Relaxed structures: amorphous Si26As14Ge12Te48

A learned potential made each cell by melting and quenching, and DFT then relaxed it at 0 K.

A cell of the glass, with its volume free (14 As, 12 Ge, 26 Si and 48 Te atoms), relaxed in r2SCAN+rVV10:
100
Lattice="14.8308 0 0 0 14.8308 0 0 0 14.8308" pbc="T T T"
Te 7.663 10.659 0.098
Ge 1.055 14.356 0.071
Te 0.796 4.327 0.236
Te 12.094 8.253 0.472
Ge 12.995 1.634 0.639
Te 1.678 11.908 0.745
Si 1.695 2.23 1.378
Te 9.068 2.429 1.846
As 0.093 0.628 2.029
Te 4.315 9.895 2.004
Te 8.908 7.056 2.072
As 8.025 12.283 2.117
As 12.478 5.29 2.182
As 0.894 7.557 2.197
Te 10.744 12.194 2.249
Te 4.206 4.989 2.396
Si 14.804 5.365 2.383
Ge 11.561 9.661 2.6
Si 3.317 12.143 2.61
Te 4.961 14.099 2.572
As 11.382 1.424 2.658
Si 2.81 3.009 3.284
Si 2.727 6.723 3.425
Ge 8.492 4.775 3.484
Te 13.742 10.747 3.556
Si 12.05 3.461 3.665
Te 7.484 10.489 3.892
Si 0.918 4.085 4.137
Si 11.694 6.412 4.136
As 10.151 8.215 4.055
Si 0.036 8.627 4.159
Ge 3.969 8.579 4.173
Ge 2.485 12.132 4.911
Si 3.975 2.02 5.138
As 10.508 4.583 5.082
Te 10.812 12.508 5.111
Si 5.086 14.742 5.061
Te 13.988 2.699 5.217
As 5.752 3.64 5.277
Ge 8.179 12.551 5.485
Te 0.507 13.693 5.549
Te 5.857 7.66 5.69
Te 2.005 9.597 5.702
Te 2.067 5.803 5.763
Te 13.522 7.172 5.757
Te 7.328 0.459 6.246
Si 4.63 5.492 6.264
Te 4.404 12.788 6.54
Te 2.575 2.009 7.253
Si 6.561 2.699 7.286
Te 14.031 10.792 7.68
Te 9.385 11.587 7.734
Te 8.423 4.299 7.995
Si 0.096 13.131 8.004
Te 13.09 14.803 8.261
Ge 4.599 2.873 8.695
Te 4.495 5.498 8.778
Te 9.65 0.736 8.985
Te 0.524 7.268 9.037
Te 3.368 9.834 9.209
Te 11.296 8.54 9.319
Te 12.585 4.097 9.438
Te 7.384 8.483 9.401
Si 8.786 13.244 9.539
As 0.229 1.134 9.615
As 6.404 13.476 9.611
Ge 13.77 9.248 9.835
As 1.556 13.808 9.821
Si 8.472 3.947 10.497
Si 5.44 9.741 10.511
Si 14.318 5.563 10.649
Ge 2.665 7.296 10.831
Si 8.392 1.657 10.954
Si 6.349 0.5 11.09
Te 4.192 1.828 11.053
Ge 10.655 4.787 11.072
Si 5.87 11.896 11.298
Te 1.571 4.536 11.429
Si 11.093 7.109 11.37
As 6.621 5.019 11.534
Te 0.021 12.388 11.467
Si 7.371 7.303 11.629
Te 10.019 12.385 11.578
Te 13.96 1.581 11.95
Si 14.188 8.876 12.238
As 13.188 6.738 12.433
Te 5.38 8.419 12.73
Ge 7.735 12.166 12.799
Te 1.69 8.738 12.948
Te 4.145 12.652 12.854
As 9.283 0.919 13.054
Te 9.361 7.857 13.069
Si 14.317 14.232 13.084
Te 11.255 4.102 13.552
Te 6.782 14.613 13.557
Te 12.876 10.449 13.734
Si 9.078 3.001 14.14
Te 6.94 4.366 14.085
Te 3.106 1.106 14.467
Te 12.302 13.973 14.519

A cell of the glass, with its volume free (14 As, 12 Ge, 26 Si and 48 Te atoms), relaxed in r2SCAN+rVV10:
100
Lattice="14.6125 0 0 0 14.6125 0 0 0 14.6125" pbc="T T T"
Te 5.779 2.31 0.032
As 2.299 4.586 0.037
Te 2.938 11.326 0.204
Te 1.251 7.029 0.337
Ge 1.527 13.851 0.251
Te 5.313 6.281 0.518
As 0.376 3.072 0.551
Si 10.126 11.225 0.676
Te 9.946 2.796 1.035
Te 7.791 10.335 1.058
Si 11.733 9.621 1.193
Te 13.929 10.895 1.162
As 9.186 6.424 1.436
Te 13.218 4.591 1.734
Te 3.387 0.297 2.013
Ge 5.519 12.902 1.965
Te 10.633 13.294 2.024
Si 7.024 6.185 2.331
Te 7.311 0.269 2.637
As 14.223 0.1 2.732
Si 12.996 12.644 2.779
Si 9.44 4.511 2.866
Te 3.814 8.193 2.882
As 2.37 4.028 3.365
Te 11.769 8.701 3.54
Si 0.077 4.7 3.743
Ge 8.154 10.257 3.72
Si 1.715 14.107 3.722
Te 7.069 4.13 3.778
Te 6.5 8.029 4.035
Si 2.845 6.243 4.254
Te 2.103 11.717 4.39
Te 0.482 7.09 4.485
Ge 9.505 7.508 4.554
Te 6.086 11.694 4.745
Te 10.682 1.198 4.803
Te 10.93 5.138 4.821
Si 7.435 13.83 4.867
Ge 13.34 0.931 4.979
Te 12.562 11.713 5.121
Si 1.704 3.191 5.546
As 13.947 3.339 5.582
As 9.673 13.529 5.717
Te 2.334 0.718 5.945
As 4.161 6.164 6.251
Ge 0.28 12.089 6.251
Te 3.309 8.68 6.463
Te 9.436 9.298 6.641
Te 6.309 0.54 6.76
Ge 14.51 14.476 7.039
Si 2.728 4.492 7.25
Te 13.178 8.596 7.342
Si 8.536 14.396 7.643
Si 14.338 10.604 8.105
As 4.691 11.685 8.212
Te 8.225 5.834 8.31
Te 9.946 1.748 8.371
Te 0.929 5.893 8.404
Te 4.185 3.092 8.572
Si 8.767 8.253 8.839
Si 3.674 9.596 8.78
Te 11.809 4.745 9.019
Te 8.655 12.338 9.133
Te 2.855 13.329 9.222
Te 12.887 12.361 9.267
Te 0.214 1.762 9.582
Si 14.131 4.223 9.665
Ge 1.491 10.078 9.672
Si 6.387 11.547 9.948
As 4.942 7.981 9.969
Te 10.979 8.696 10.023
Si 7.013 9.25 10.169
Si 8.446 2.205 10.335
Te 6.184 0.976 10.525
Ge 8.334 4.634 10.635
As 1.632 12.009 11.139
Te 0.177 8.431 11.221
Ge 11.323 3.44 11.482
Te 5.928 4.964 11.554
Ge 5.262 12.892 11.637
Te 2.297 4.842 11.942
As 14.248 5.034 11.909
Ge 13.463 11.764 11.91
Si 0.077 1.239 12.058
As 10.034 5.46 12.278
Te 4.161 8.794 12.415
Si 10.174 9.132 12.354
Si 3.539 11.405 12.428
Te 9.472 1.308 12.489
Te 7.723 8.524 12.528
Si 1.983 7.413 12.573
Te 10.456 11.616 12.768
Te 2.424 0.951 12.907
Si 6.971 0.883 12.957
Te 13.067 14.204 12.984
As 13.53 3.046 13.118
Te 6.787 13.129 13.803
Si 6.664 4.534 13.899
Te 11.788 7.918 13.923
Si 8.978 4.736 14.306

A cell of the glass, with its volume free (14 As, 12 Ge, 26 Si and 48 Te atoms), relaxed in r2SCAN+rVV10:
100
Lattice="14.6493 0 0 0 14.6493 0 0 0 14.6493" pbc="T T T"
Te 9.614 6.418 0.109
As 2.541 4.039 0.349
As 12.289 13.4 0.531
Te 8.04 12.701 0.569
Si 8.984 4.071 0.721
Si 9.988 14.134 0.824
As 13.276 5.262 1.329
Te 0.516 11.078 1.251
Si 12.61 2.968 1.379
Te 6.566 3.75 1.606
Si 11.588 9.57 1.606
Si 0.432 8.603 1.825
Ge 5.313 14.154 1.8
Si 12.731 11.546 1.933
Si 10.409 2.984 2.236
Si 2.317 5.457 2.202
As 6.259 7.584 2.286
As 9.367 9.953 2.304
Ge 8.728 7.56 2.363
As 2.585 7.842 2.501
Ge 7.041 1.204 2.698
As 9.539 0.813 2.788
Te 5.598 11.783 2.854
Te 2.969 0.074 2.996
Si 0.238 4.678 3.011
Te 14.356 2.18 3.07
Te 13.023 8.169 3.216
Si 6.222 5.535 3.489
Te 11.035 4.62 4.136
Te 3.845 4.753 4.194
Te 12.073 12.199 4.265
Ge 3.486 12.521 4.328
Si 9.312 6.524 4.464
Si 10.108 10.525 4.517
Te 6.532 8.709 4.609
Te 1.339 10.973 4.8
Ge 2.486 7.095 4.894
Te 6.104 1.513 5.081
Te 0.218 5.768 5.309
Te 8.414 12.223 5.404
As 7.405 5.632 5.579
Te 10.445 8.278 5.943
As 9.808 1.653 5.959
Ge 7.826 3.173 6.188
Te 4.983 12.759 6.42
Te 0.764 0.035 6.796
Te 3.872 8.026 6.942
Si 9.352 14.125 6.902
Te 13.299 3.249 7.148
Te 13.161 10.399 7.238
Si 0.987 10.796 7.328
Si 11.35 1.739 7.738
Te 11.773 13.899 7.673
Te 2.539 3.783 7.863
Te 10.117 4.944 8.229
Si 0.641 2.132 8.252
Te 6.595 9.846 8.271
Te 6.392 3.379 8.374
Si 1.987 8.917 8.38
Si 1.461 12.818 8.353
Te 0.167 7.142 8.537
Si 3.753 12.884 8.581
As 10.032 11.078 8.739
Te 7.678 14.195 8.86
Te 3.927 0.554 9.52
Ge 11.317 7.215 9.51
Ge 4.982 11.184 9.764
Te 12.345 10.274 9.943
Te 10.534 2.63 9.965
Ge 8.115 4.578 9.986
Si 8.463 9.825 9.97
Si 9.208 12.724 10.258
Si 2.335 3.813 10.357
Ge 4.459 7.043 10.606
Te 0.484 13.035 10.644
As 0.527 2.258 10.669
Te 3.11 9.502 10.681
Te 8.921 7.534 10.854
Si 14.623 7.158 11.028
Si 1.968 0.395 11.097
Te 11.01 14.421 11.249
As 2.117 5.976 11.351
Te 12.598 5.805 11.517
Te 4.515 3.461 11.662
Te 0.017 9.551 11.696
Si 6.081 12.032 11.748
As 8.294 11.234 11.88
Te 6.392 14.513 12.182
Te 11.918 11.847 13.092
Si 3.534 5.273 13.192
Te 8.475 2.786 13.265
Te 5.161 7.145 13.299
Te 2.234 0.42 13.636
Ge 10.311 0.931 13.556
Te 4.532 11.379 13.636
Te 12.675 2.157 13.658
Te 11.722 9.047 13.84
Ge 4.608 13.98 14.03
As 0.307 4.931 14.175
Te 0.852 7.543 14.195

A cell of the glass, with its volume free (14 As, 12 Ge, 26 Si and 48 Te atoms), relaxed in r2SCAN+rVV10:
100
Lattice="14.7468 0 0 0 14.7468 0 0 0 14.7468" pbc="T T T"
Si 7.233 0.135 0.171
Te 14.259 6.956 0.252
Te 10.838 8.864 0.321
As 8.766 5.589 0.437
Te 5.87 8.167 0.543
Te 2.878 1.129 0.792
Te 4.613 4.871 0.77
Te 12.382 13.494 0.816
As 0.229 13.098 0.892
Te 2.428 9.522 0.987
Si 6.884 2.167 1.251
Te 13.656 2.905 1.307
Si 7.33 13.08 1.644
Si 4.635 2.616 1.914
Si 0.549 11.004 2.01
Si 1.046 2.062 2.305
Te 2.524 5.926 2.274
Te 4.945 12.737 2.469
Si 9.092 4.743 2.633
Ge 10.932 11.849 2.727
Te 8.779 2.26 2.907
Ge 6.927 8.018 2.958
Ge 12.402 0.395 3.134
Te 13.531 9.495 3.149
Te 11.364 5.555 3.445
As 8.855 13.333 3.429
Si 1.947 3.832 3.537
Te 9.105 9.233 3.721
Ge 12.889 3.179 3.941
Te 0.22 0.36 3.977
Te 7.139 5.629 3.976
Ge 1.398 8.746 4.2
Te 1.639 11.581 4.225
Si 5.716 11.247 4.325
Te 4.1 2.773 4.39
Te 4.93 8.855 4.419
Si 8.075 11.435 4.585
Te 11.974 12.98 5.003
Te 0.185 4.695 5.075
Ge 13.883 11.019 5.448
Ge 10.218 6.332 5.928
Te 11.869 8.554 5.952
Te 6.286 0.272 6.287
Te 9.612 2.004 6.277
Te 4.434 11.578 6.55
Te 1.297 8.758 6.898
Te 8.788 11.643 6.994
Te 13.298 1.381 7.343
Te 2.108 14.476 7.44
As 13.714 7.857 7.692
Si 4.567 13.893 7.741
Si 7.583 1.836 7.794
Te 6.6 4.221 7.913
Ge 6.52 11.056 8.144
Te 11.736 5.201 8.244
Si 10.983 1.418 8.263
Te 6.469 8.427 8.271
Te 2.204 3.598 8.834
As 13.114 9.936 8.894
Te 9.872 7.143 8.976
Si 1.634 1.206 9.458
Te 10.057 14.22 9.551
Si 14.047 1.063 9.731
Si 10.969 3.215 9.725
Te 5.464 12.811 9.896
As 7.908 0.886 10.008
Si 11.456 8.77 10.175
As 2.076 10.855 10.295
Si 6.869 4.18 10.411
Te 3.391 6.978 10.484
Si 5.787 8.005 10.645
Te 13.522 13.506 10.631
Ge 14.69 9.639 10.813
Ge 8.882 2.968 10.927
As 14.601 7.164 10.856
Si 3.167 4.365 11.062
Te 9.877 10.441 11.161
Te 12.952 2.82 11.254
Si 1.117 12.839 11.37
Te 2.664 0.12 11.49
Te 5.082 2.82 11.658
As 12.308 7.151 11.733
Te 7.212 6.288 11.755
As 5.716 10.049 11.824
Si 3.301 10.058 12.267
As 13.568 10.597 12.783
Si 0.905 6.706 12.934
Ge 9.286 8.392 12.856
Te 1.577 4.268 13.03
As 3.028 7.817 13.087
Te 5.575 14.34 13.223
Si 9.161 2.757 13.323
Si 12.824 8.494 13.638
Ge 0.754 11.912 13.56
Si 7.235 9.549 13.697
Te 9.567 0.333 13.892
Te 10.866 4.463 14.063
As 3.123 11.497 14.154
As 7.251 3.814 14.321
Te 8.384 11.526 14.698

A cell of the glass, with its volume free (14 As, 12 Ge, 26 Si and 48 Te atoms), relaxed in r2SCAN+rVV10:
100
Lattice="14.7257 0 0 0 14.7257 0 0 0 14.7257" pbc="T T T"
Te 2.857 2.571 0.034
Ge 1.951 9.147 0.059
As 6.532 12.419 0.334
Te 13.986 10.18 0.512
Si 0.558 1.714 0.646
Si 6.232 8.267 0.686
As 13.972 3.653 0.794
Te 3.294 11.231 1.026
As 10.084 3.639 1.055
As 11.971 6.978 1.167
Ge 5.169 14.346 1.289
Si 12.086 2.407 1.506
Te 6.277 6.005 1.747
Si 9.763 7.934 1.772
Te 6.199 2.053 2.008
Te 2.648 5.213 1.987
Si 2.117 7.67 2.133
Si 4.968 9.714 2.13
Te 9.645 14.389 2.057
Si 8.765 2.086 2.299
Si 13.251 8.571 2.378
Te 0.384 14.525 2.366
Ge 0.377 4.185 2.856
Ge 8.759 5.904 2.854
As 9.862 9.956 3.017
Te 3.8 13.957 3.512
Si 0.29 7.719 3.61
As 3.868 8.25 3.622
Te 6.641 10.836 3.669
Si 12.007 9.712 3.951
Te 12.165 2.04 4.057
As 1.594 2.631 4.4
Si 14.509 1.081 4.484
Si 14.198 5.71 4.461
As 2.636 10.18 4.64
Te 12.673 12.052 4.636
Te 8.646 2.911 4.677
Ge 6.092 1.878 4.818
Te 11.712 5.938 4.854
Si 5.546 12.78 4.854
Si 9.635 8.961 5.176
Te 8.181 6.982 5.302
Te 7.436 14.343 5.299
As 0.531 9.196 5.457
As 11.856 8.378 5.939
Ge 0.875 4.396 5.97
Te 2.99 6.022 6.335
Te 8.93 10.95 6.625
Si 11.229 12.035 6.73
Si 3.605 10.177 6.815
As 0.298 0.449 6.86
Te 10.749 14.519 6.897
Te 4.418 12.512 7.098
Si 1.294 7.813 7.268
Te 5.458 8.574 7.498
Te 0.805 12.694 7.673
Si 12.899 0.644 7.933
Te 4.943 1.249 7.995
Te 12.316 3.107 8.046
Ge 14.707 4.143 8.244
Te 6.68 5.665 8.439
Ge 4.141 5.063 8.639
Te 14.132 6.698 8.565
As 2.092 9.649 8.592
Te 12.005 10.748 8.773
Te 10.278 6.257 9.235
Si 3.718 2.881 9.445
Te 7.75 13.353 9.399
Si 3.951 8.501 9.587
Si 13.882 12.23 9.586
Te 8.902 2.031 9.692
Te 1.282 2.777 10.128
Ge 8.422 4.579 10.059
As 5.515 14.531 10.172
Te 12.934 14.47 10.275
Te 2.908 6.371 10.487
Te 7.514 9.534 10.907
Si 6.838 1.564 11.072
Te 5.102 3.382 11.524
Si 5.066 9.363 11.505
Si 7.749 11.968 11.56
Si 10.768 6.199 11.72
Te 14.696 11.372 11.835
Te 3.929 11.553 11.837
Te 11.384 8.639 12.099
Ge 1.611 9.076 12.217
Te 12.359 4.475 12.498
Te 8.47 5.319 12.631
As 5.918 13.008 12.716
Te 9.911 12.456 12.815
Te 0.177 6.887 13.008
Te 14.466 0.745 13.245
Ge 10.093 2.912 13.25
Te 4.668 7.682 13.434
Te 7.381 1.398 13.553
Si 12.96 8.108 14.016
Te 3.368 14.655 14.136
Te 8.495 8.861 14.477
Ge 8.462 13.85 14.49
Te 11.993 0.353 14.655

A cell of the glass, with its volume free (14 As, 12 Ge, 26 Si and 48 Te atoms), relaxed in r2SCAN+rVV10:
100
Lattice="14.7335 0 0 0 14.7335 0 0 0 14.7335" pbc="T T T"
Te 5.315 3.683 0.287
Te 10.596 6.814 0.338
Ge 6.6 14.512 0.285
Ge 10.564 9.605 0.493
As 0.29 10.184 0.639
Si 14.107 14.724 0.6
Te 12.436 12.723 0.715
Si 2.361 9.06 1.118
Te 4.009 10.944 1.145
Si 2.664 0.72 1.171
Si 8.409 5.944 1.359
Si 1.701 11.98 1.442
Te 8.863 14.187 1.478
Te 8.1 9.906 1.604
Te 10.909 3.014 1.704
As 6.753 7.683 1.66
Ge 13.453 3.816 2.226
Te 4.84 14.666 2.189
Ge 14.133 1.414 2.556
Si 14.328 9.442 2.797
Te 2.398 4.034 3.075
Te 12.873 7.474 3.106
Si 1.716 1.566 3.157
Si 12.214 12.723 3.232
Ge 7.709 12.733 3.402
As 8.817 5.255 3.639
Te 1.868 8.428 3.643
As 7.259 3.283 3.664
As 10.717 1.532 3.794
Si 7.289 7.077 3.895
Te 1.39 12.709 3.858
Si 12.731 0.124 3.959
As 11.309 9.575 4.221
As 13.392 10.983 4.351
Te 10.146 12.324 4.634
Te 13.267 4.413 4.929
Si 8.588 1.846 5.028
Te 5.264 10.443 5.002
Ge 2.598 10.659 4.957
Te 5.181 6.332 5.185
Te 7.005 14.679 5.236
Si 3.356 3.383 5.326
Te 8.179 8.932 5.423
Te 2.517 1.042 5.548
Si 5.699 3.735 5.496
Si 11.796 2.558 5.671
Te 12.894 0.36 6.447
Te 14.295 8.239 6.536
Si 11.8 9.049 6.523
Si 1.28 10.168 6.939
Te 9.693 3.032 7.03
Te 10.892 6.832 7.124
Ge 6.583 7.607 7.113
Te 2.609 4.759 7.393
Si 5.342 9.623 7.414
Te 6.24 2.882 7.74
Ge 0.23 3.328 7.715
Te 4.245 13.388 7.891
Te 11.461 11.037 8.075
As 0.546 12.074 8.151
Te 3.08 9.279 8.612
Te 8.294 14.125 8.643
Te 7.489 6.263 9.005
As 0.17 7.23 8.964
Ge 3.657 2.788 9.062
As 13.628 5.133 9.05
Si 2.713 11.88 9.195
Te 6.84 10.473 9.267
Ge 9.73 7.856 9.362
Si 6.217 12.947 9.468
Ge 13.587 10.876 9.6
Te 11.627 1.407 9.794
Te 0.829 2.155 10.237
Si 9.275 0.767 10.514
As 13.526 8.577 10.59
As 2.268 5.957 10.747
Te 8.051 2.984 10.792
Si 0.324 4.524 10.843
Te 10.825 6.015 11.043
Te 4.308 4.418 11.131
Te 3.015 12.218 11.63
Si 5.299 13.379 11.604
Te 13.551 12.328 11.768
Ge 12.191 14.61 11.824
Te 4.687 1.061 11.963
Te 0.902 9.168 12.042
Te 9.998 9.786 12.542
Te 9.739 14.069 12.537
Si 9.569 7.339 12.74
Si 1.411 6.789 12.807
Te 7.082 6.777 12.818
Te 14.202 5.257 13.196
Te 13.618 1.443 13.342
As 8.59 2.786 13.354
Te 6.607 12.376 13.472
Si 6.403 1.801 13.722
Si 7.493 4.738 14.265
Te 2.013 2.688 14.559
Te 3.135 6.981 14.661
As 1.489 13.787 14.699
